Relaxed crystal structures

FeSnSe3 (I-4m2), relaxed in r2SCAN+rVV10:
{"group": "I-4m2", "cell": {"a": 8.775, "c": 12.3}, "sites": [["Fe", "8i", 0.2469, 0, 0.122], ["Sn", "8i", 0.2124, 0, 0.6075], ["Se", "4e", 0, 0, 0.2013], ["Se", "4f", 0, 0.5, 0.5404], ["Se", "8g", 0.2001, 0.2001, 0], ["Se", "8h", 0.2922, 0.7922, 0.25]]}

FeSnSe3 (P21/m), relaxed in r2SCAN+rVV10:
{"group": "P2_1/m", "cell": {"a": 11.137, "b": 3.777, "c": 6.731, "beta": 118.42}, "sites": [["Sn", "2e", 0.1568, 0.25, 0.0485], ["Fe", "2e", 0.4256, 0.75, 0.0288], ["Se", "2e", 0.3285, 0.25, 0.7835], ["Se", "2e", 0.9952, 0.75, 0.7401], ["Se", "2e", 0.3439, 0.75, 0.3029]]}

FeSnSe3 (P21/m), relaxed in r2SCAN+rVV10:
{"group": "P2_1/m", "cell": {"a": 9.332, "b": 3.864, "c": 6.745, "beta": 92.32}, "sites": [["Sn", "2e", 0.1669, 0.25, 0.9431], ["Fe", "2e", 0.4194, 0.75, 0.4079], ["Se", "2e", 0.322, 0.25, 0.564], ["Se", "2e", 1.0057, 0.75, 0.7482], ["Se", "2e", 0.3536, 0.75, 0.0611]]}

FeSnSe3 (P21/m), relaxed in r2SCAN+rVV10:
{"group": "P2_1/m", "cell": {"a": 75.7, "b": 3.813, "c": 6.741, "beta": 91.53}, "sites": [["Sn", "2e", 0.0206, 0.75, 0.9246], ["Sn", "2e", 0.0619, 0.25, 0.7738], ["Sn", "2e", 0.1032, 0.75, 0.6229], ["Sn", "2e", 0.1445, 0.25, 0.472], ["Sn", "2e", 0.1858, 0.75, 0.3208], ["Sn", "2e", 0.227, 0.25, 0.1694], ["Sn", "2e", 0.2682, 0.75, 1.0177], ["Sn", "2e", 0.3097, 0.25, 0.8788], ["Se", "2e", 0.0413, 0.25, 0.0969], ["Se", "2e", 0.0827, 0.75, 0.946], ["Se", "2e", 0.124, 0.25, 0.7951], ["Se", "2e", 0.1653, 0.75, 0.644], ["Se", "2e", 0.2066, 0.25, 0.4927], ["Se", "2e", 0.2479, 0.75, 0.3414], ["Se", "2e", 0.289, 0.25, 0.1945], ["Se", "2e", 0.3329, 0.75, 0.9932], ["Se", "2e", 1, 0.25, 0.7522], ["Se", "2e", 0.0413, 0.75, 0.6013], ["Se", "2e", 0.0826, 0.25, 0.4504], ["Se", "2e", 0.1239, 0.75, 0.2994], ["Se", "2e", 0.1652, 0.25, 0.1483], ["Se", "2e", 0.2065, 0.75, 0.9969], ["Se", "2e", 0.2478, 0.25, 0.8446], ["Se", "2e", 0.2895, 0.75, 0.6986], ["Fe", "2e", 0.3402, 0.75, 0.343], ["Fe", "2e", 0.3597, 0.25, 0.4997], ["Fe", "2e", 0.3839, 0.75, 0.6578], ["Fe", "2e", 0.403, 0.25, 0.8051], ["Fe", "2e", 0.4265, 0.75, 0.9634], ["Fe", "2e", 0.4455, 0.25, 0.1134], ["Fe", "2e", 0.4691, 0.75, 0.2715], ["Fe", "2e", 0.4882, 0.25, 0.4209], ["Se", "2e", 0.3275, 0.25, 0.508], ["Se", "2e", 0.3728, 0.75, 0.3239], ["Se", "2e", 0.3708, 0.25, 0.8349], ["Se", "2e", 0.4162, 0.75, 0.6262], ["Se", "2e", 0.4133, 0.25, 0.1422], ["Se", "2e", 0.4588, 0.75, 0.9349], ["Se", "2e", 0.4559, 0.25, 0.4501], ["Se", "2e", 0.5014, 0.75, 0.2424]]}

FeSnSe3 (P-1), relaxed in r2SCAN+rVV10:
{"group": "P-1", "cell": {"a": 6.73, "b": 7.659, "c": 57.044, "alpha": 89.27, "beta": 89.12, "gamma": 89.15}, "sites": [["Fe", "2i", 0.0783, 0.3783, 0.0144], ["Fe", "2i", 0.0783, 0.8783, 0.0145], ["Fe", "2i", 0.0911, 0.3328, 0.8455], ["Fe", "2i", 0.0917, 0.8343, 0.8455], ["Fe", "2i", 0.2512, 0.1356, 0.0419], ["Fe", "2i", 0.2512, 0.6355, 0.0419], ["Fe", "2i", 0.2614, 0.0952, 0.8727], ["Fe", "2i", 0.2608, 0.5954, 0.8725], ["Fe", "2i", 0.4077, 0.3921, 0.0709], ["Fe", "2i", 0.4082, 0.8921, 0.0708], ["Fe", "2i", 0.4198, 0.3506, 0.9018], ["Fe", "2i", 0.4196, 0.8504, 0.9018], ["Sn", "2i", 0.0783, 0.3713, 0.5273], ["Sn", "2i", 0.0783, 0.8713, 0.5273], ["Sn", "2i", 0.1397, 0.4162, 0.2006], ["Sn", "2i", 0.1426, 0.9163, 0.2007], ["Sn", "2i", 0.235, 0.114, 0.582], ["Sn", "2i", 0.235, 0.614, 0.582], ["Sn", "2i", 0.2895, 0.1586, 0.2547], ["Sn", "2i", 0.2896, 0.6583, 0.2547], ["Sn", "2i", 0.3923, 0.3567, 0.6366], ["Sn", "2i", 0.3923, 0.8566, 0.6366], ["Sn", "2i", 0.4493, 0.4008, 0.309], ["Sn", "2i", 0.4493, 0.9008, 0.309], ["Se", "2i", 0.0439, 0.332, 0.7734], ["Se", "2i", 0.0439, 0.8364, 0.7733], ["Se", "2i", 0.0655, 0.3634, 0.6096], ["Se", "2i", 0.0655, 0.8634, 0.6096], ["Se", "2i", 0.0701, 0.3867, 0.0569], ["Se", "2i", 0.0703, 0.8867, 0.0569], ["Se", "2i", 0.0823, 0.346, 0.8882], ["Se", "2i", 0.082, 0.8459, 0.8882], ["Se", "2i", 0.0914, 0.3793, 0.4452], ["Se", "2i", 0.0914, 0.8792, 0.4452], ["Se", "2i", 0.1172, 0.4078, 0.2812], ["Se", "2i", 0.1178, 0.9079, 0.2812], ["Se", "2i", 0.2234, 0.1059, 0.6644], ["Se", "2i", 0.2233, 0.6059, 0.6644], ["Se", "2i", 0.2453, 0.1669, 0.1686], ["Se", "2i", 0.246, 0.6703, 0.1686], ["Se", "2i", 0.2482, 0.1219, 0.4999], ["Se", "2i", 0.2482, 0.6219, 0.4999], ["Se", "2i", 0.2595, 0.1271, 0.9995], ["Se", "2i", 0.2595, 0.6271, 0.9995], ["Se", "2i", 0.2658, 0.5782, 0.8306], ["Se", "2i", 0.2688, 0.0782, 0.8308], ["Se", "2i", 0.2782, 0.1505, 0.336], ["Se", "2i", 0.2782, 0.65, 0.336], ["Se", "2i", 0.3826, 0.3486, 0.7192], ["Se", "2i", 0.3826, 0.8481, 0.7192], ["Se", "2i", 0.4009, 0.4007, 0.1134], ["Se", "2i", 0.4006, 0.9008, 0.1133], ["Se", "2i", 0.4051, 0.3645, 0.5547], ["Se", "2i", 0.4051, 0.8646, 0.5547], ["Se", "2i", 0.4111, 0.3592, 0.9442], ["Se", "2i", 0.4111, 0.8588, 0.9442], ["Se", "2i", 0.4374, 0.3928, 0.3907], ["Se", "2i", 0.4374, 0.8928, 0.3906], ["Se", "2i", 0.4626, 0.4091, 0.2264], ["Se", "2i", 0.4635, 0.9093, 0.2264]]}

FeSnSe3 (P-1), relaxed in r2SCAN+rVV10:
{"group": "P-1", "cell": {"a": 3.825, "b": 13.39, "c": 25.417, "alpha": 100.02, "beta": 90.84, "gamma": 90.11}, "sites": [["Fe", "2i", 0.202, 0.3313, 0.3273], ["Fe", "2i", 0.2264, 0.1801, 0.1821], ["Fe", "2i", 0.2452, 0.036, 0.0363], ["Fe", "2i", 0.2634, 0.8945, 0.8901], ["Fe", "2i", 0.2786, 0.7475, 0.7426], ["Sn", "2i", 0.2486, 0.8015, 0.3159], ["Sn", "2i", 0.2496, 0.3246, 0.8098], ["Sn", "2i", 0.2496, 0.5545, 0.0643], ["Sn", "2i", 0.2514, 0.0653, 0.5614], ["Sn", "2i", 0.2653, 0.5433, 0.562], ["Se", "2i", 0.2185, 0.3471, 0.2338], ["Se", "2i", 0.2242, 0.5068, 0.3717], ["Se", "2i", 0.2352, 0.2034, 0.0904], ["Se", "2i", 0.2416, 0.368, 0.4926], ["Se", "2i", 0.2449, 0.9918, 0.3738], ["Se", "2i", 0.2482, 0.7397, 0.1279], ["Se", "2i", 0.2489, 0.5117, 0.8739], ["Se", "2i", 0.2507, 0.2566, 0.6201], ["Se", "2i", 0.2523, 0.139, 0.7475], ["Se", "2i", 0.2521, 0.3751, 0.996], ["Se", "2i", 0.2518, 0.8756, 0.503], ["Se", "2i", 0.253, 0.614, 0.2533], ["Se", "2i", 0.2537, 0.0622, 0.9443], ["Se", "2i", 0.273, 0.9146, 0.7973], ["Se", "2i", 0.3044, 0.7589, 0.6489]]}

FeSnSe3 (Cccm), relaxed in r2SCAN+rVV10:
{"group": "Cccm", "cell": {"a": 5.577, "b": 15.933, "c": 5.603}, "sites": [["Fe", "4a", 0, 0, 0.25], ["Sn", "4e", 0.25, 0.25, 0], ["Se", "4f", 0.25, 0.75, 0], ["Se", "8l", 0.2351, 0.4265, 0]]}

FeSnSe3 (C222), relaxed in r2SCAN+rVV10:
{"group": "C222", "cell": {"a": 5.514, "b": 16.988, "c": 5.637}, "sites": [["Fe", "2a", 0, 0, 0], ["Fe", "2c", 0.5, 0, 0.5], ["Sn", "4g", 0, 0.333, 0], ["Se", "4k", 0.25, 0.25, 0.2871], ["Se", "8l", 0.23, 0.0816, 0.7307]]}

FeSnSe3 (C222), relaxed in HSE06+D3:
{"group": "C222", "cell": {"a": 5.511, "b": 16.683, "c": 5.624}, "sites": [["Fe", "2a", 0, 0, 0], ["Fe", "2c", 0.5, 0, 0.5], ["Sn", "4g", 0, 0.3323, 0], ["Se", "4k", 0.25, 0.25, 0.2864], ["Se", "8l", 0.2285, 0.0863, 0.7289]]}

FeSnSe3 (P-1), relaxed in HSE06+D3:
{"group": "P-1", "cell": {"a": 3.884, "b": 6.324, "c": 9.169, "alpha": 98.3, "beta": 90.43, "gamma": 91.5}, "sites": [["Fe", "2i", 0.2079, 0.3128, 0.0418], ["Sn", "2i", 0.2576, 0.129, 0.6664], ["Se", "2i", 0.2379, 0.9626, 0.1446], ["Se", "2i", 0.2416, 0.744, 0.5068], ["Se", "2i", 0.2764, 0.5153, 0.824]]}

FeSnSe3 (P-1), relaxed in r2SCAN+rVV10:
{"group": "P-1", "cell": {"a": 6.188, "b": 6.216, "c": 12.113, "alpha": 88.39, "beta": 83.96, "gamma": 90.07}, "sites": [["Fe", "2i", 0.029, 0.1774, 0.3699], ["Fe", "2i", 0.4751, 0.3239, 0.6298], ["Sn", "2i", 0.0967, 0.686, 0.1065], ["Sn", "2i", 0.4461, 0.8155, 0.888], ["Se", "2i", 0.0806, 0.4361, 0.6729], ["Se", "2i", 0.1295, 0.1115, 0.1604], ["Se", "2i", 0.1447, 0.7967, 0.4242], ["Se", "2i", 0.3488, 0.9364, 0.6733], ["Se", "2i", 0.386, 0.2964, 0.4246], ["Se", "2i", 0.4915, 0.3912, 0.8395]]}
